Relaxed structures: Fm-3m Ag(100) on Pm-3m SrZrO3(100)

2 cells of Ag(100) on 1 of SrZrO3(100), with [010] along [010]; the film is strained by +1.4% and +1.4% in the plane and −2.0% along its normal. The learned potential PET-MAD placed the film on the substrate, for up to three pairs of terminations. DFT then relaxed up to 6 Å on each side of the interface, with the rest of the substrate held and the rest of the film rigid, and the same atoms of each slab alone.

The interface (Ag12O15Sr5Zr5), relaxed in r2SCAN+rVV10:
37
Lattice="4.1398 0 0 0 4.1398 0 0 0 44.8" pbc="T T F"
O 2.052 2.053 6.952
Sr 0.012 0.011 7.263
Zr 2.069 2.069 8.977
O 4.137 2.063 9.034
O 2.067 4.137 9.034
O 2.069 2.069 11.109
Sr 0 4.137 11.17
O 2.07 0 13.165
O 0 2.07 13.165
Zr 2.07 2.07 13.165
Sr 0 0 15.235
O 2.07 2.07 15.235
O 2.07 0 17.305
O 0 2.07 17.305
Zr 2.07 2.07 17.305
Sr 0 0 19.375
O 2.07 2.07 19.375
O 0.005 2.059 21.43
Zr 2.073 2.068 21.428
O 2.082 4.136 21.429
O 2.075 2.065 23.51
Sr 4.135 0.007 23.578
O 0.002 2.069 25.416
O 2.072 4.139 25.416
Zr 2.071 2.071 25.499
Ag 0.003 2.069 27.972
Ag 2.073 4.139 27.972
Ag 2.074 2.069 29.919
Ag 0.004 4.139 29.965
Ag 0.004 2.069 31.931
Ag 2.074 4.139 31.93
Ag 2.075 2.069 33.944
Ag 0.005 4.138 33.944
Ag 0.001 2.067 35.956
Ag 2.071 4.137 35.956
Ag 2.07 2.069 37.92
Ag 0 4.139 37.92

The strained slab of Fm-3m Ag(100) alone (Ag12), relaxed in r2SCAN+rVV10:
12
Lattice="4.1398 0 0 0 4.1398 0 0 0 23.04" pbc="T T F"
Ag 0.008 2.067 6.563
Ag 2.078 4.137 6.563
Ag 2.078 2.067 8.534
Ag 0.008 4.137 8.534
Ag 0.009 2.067 10.515
Ag 2.079 4.137 10.515
Ag 2.08 2.067 12.521
Ag 0.01 4.136 12.521
Ag 0.006 2.065 14.533
Ag 2.076 4.135 14.533
Ag 2.075 2.067 16.497
Ag 0.006 4.137 16.497

The interface (Ag12O15Sr5Zr5), relaxed in r2SCAN+rVV10:
37
Lattice="4.1398 0 0 0 4.1398 0 0 0 44.8" pbc="T T F"
O 0.002 2.064 6.887
Zr 2.068 2.065 6.874
O 2.075 4.136 6.886
Sr 4.132 4.134 8.708
O 2.075 2.068 8.827
O 0.004 2.07 10.914
Zr 2.071 2.069 10.919
O 2.084 4.139 10.916
Sr 0 0 12.965
O 2.07 2.07 12.965
O 2.07 0 15.035
O 0 2.07 15.035
Zr 2.07 2.07 15.035
Sr 0 0 17.105
O 2.07 2.07 17.105
O 2.07 0 19.174
O 0 2.07 19.174
Zr 2.07 2.07 19.174
O 2.134 2.101 21.238
Sr 4.061 4.106 21.193
O 2.069 0.014 23.292
Zr 2.032 2.071 23.335
O 4.137 2.099 23.273
Sr 3.978 4.114 25.102
O 2.238 2.117 25.374
Ag 2.246 2.165 27.773
Ag 0.197 0.102 28.153
Ag 2.261 0.101 29.982
Ag 0.184 2.172 29.983
Ag 0.187 0.103 31.966
Ag 2.255 2.172 31.957
Ag 2.256 0.102 33.969
Ag 0.186 2.172 33.969
Ag 0.182 0.101 35.981
Ag 2.252 2.171 35.981
Ag 2.251 0.102 37.944
Ag 0.181 2.172 37.944
